Relaxed crystal structures

Cs2K5Au3 (Cmc21), relaxed in r2SCAN+rVV10:
{"group": "Cmc2_1", "cell": {"a": 5.001, "b": 35.534, "c": 9.814}, "sites": [["Cs", "4a", 0, 0.0306, 0], ["Cs", "4a", 0, 0.325, 0.0568], ["K", "4a", 0, 0.0876, 0.3584], ["K", "4a", 0, 0.2089, 0.2288], ["K", "4a", 0, 0.2114, 0.8428], ["K", "4a", 0, 0.366, 0.4917], ["K", "4a", 0, 0.4426, 0.157], ["Au", "4a", 0, 0.1169, 0.7475], ["Au", "4a", 0, 0.2558, 0.5352], ["Au", "4a", 0, 0.474, 0.8132]]}

Cs2K5Au3 (Cmc21), relaxed in r2SCAN:
{"group": "Cmc2_1", "cell": {"a": 5.033, "b": 36.157, "c": 10.051}, "sites": [["Cs", "4a", 0, 0.0307, 0], ["Cs", "4a", 0, 0.3255, 0.0542], ["K", "4a", 0, 0.0865, 0.3534], ["K", "4a", 0, 0.2092, 0.2235], ["K", "4a", 0, 0.2125, 0.8402], ["K", "4a", 0, 0.3648, 0.4861], ["K", "4a", 0, 0.4421, 0.158], ["Au", "4a", 0, 0.1176, 0.7482], ["Au", "4a", 0, 0.2549, 0.5316], ["Au", "4a", 0, 0.4753, 0.8172]]}

Zr2Au3Al5 (Cmc21), relaxed in r2SCAN+rVV10:
{"group": "Cmc2_1", "cell": {"a": 4.235, "b": 24.412, "c": 6.759}, "sites": [["Zr", "4a", 0, 0.0176, 0], ["Zr", "4a", 0, 0.3252, 0.0086], ["Au", "4a", 0, 0.1073, 0.7434], ["Au", "4a", 0, 0.2761, 0.5311], ["Au", "4a", 0, 0.4495, 0.7901], ["Al", "4a", 0, 0.103, 0.3529], ["Al", "4a", 0, 0.2077, 0.8173], ["Al", "4a", 0, 0.2111, 0.235], ["Al", "4a", 0, 0.3812, 0.4984], ["Al", "4a", 0, 0.449, 0.1755]]}

Tb2Pt3Ge5 (Cmc21), relaxed in r2SCAN+rVV10:
{"group": "Cmc2_1", "cell": {"a": 4.311, "b": 24.233, "c": 6.924}, "sites": [["Tb", "4a", 0, 0.0207, 0], ["Tb", "4a", 0, 0.3257, 0.001], ["Pt", "4a", 0, 0.1055, 0.7262], ["Pt", "4a", 0, 0.2779, 0.5376], ["Pt", "4a", 0, 0.4445, 0.7806], ["Ge", "4a", 0, 0.1014, 0.3551], ["Ge", "4a", 0, 0.2045, 0.8166], ["Ge", "4a", 0, 0.2109, 0.2319], ["Ge", "4a", 0, 0.3817, 0.474], ["Ge", "4a", 0, 0.4521, 0.1612]]}

Sr2Au3Cd5 (Cmc21), relaxed in r2SCAN+rVV10:
{"group": "Cmc2_1", "cell": {"a": 4.712, "b": 26.704, "c": 7.519}, "sites": [["Sr", "4a", 0, 0.0209, 0], ["Sr", "4a", 0, 0.3239, 0.0585], ["Au", "4a", 0, 0.1101, 0.7383], ["Au", "4a", 0, 0.2676, 0.5705], ["Au", "4a", 0, 0.4516, 0.7899], ["Cd", "4a", 0, 0.1035, 0.3516], ["Cd", "4a", 0, 0.2076, 0.2612], ["Cd", "4a", 0, 0.2061, 0.8751], ["Cd", "4a", 0, 0.3735, 0.521], ["Cd", "4a", 0, 0.4462, 0.1801]]}

Sr2Au3Sn5 (Cmc21), relaxed in r2SCAN+rVV10:
{"group": "Cmc2_1", "cell": {"a": 4.714, "b": 27.179, "c": 7.78}, "sites": [["Sr", "4a", 0, 0.021, 0], ["Sr", "4a", 0, 0.326, 0.0188], ["Au", "4a", 0, 0.1053, 0.7174], ["Au", "4a", 0, 0.274, 0.5279], ["Au", "4a", 0, 0.4506, 0.7942], ["Sn", "4a", 0, 0.0999, 0.3506], ["Sn", "4a", 0, 0.2087, 0.2288], ["Sn", "4a", 0, 0.2033, 0.8202], ["Sn", "4a", 0, 0.3804, 0.4969], ["Sn", "4a", 0, 0.4504, 0.1748]]}
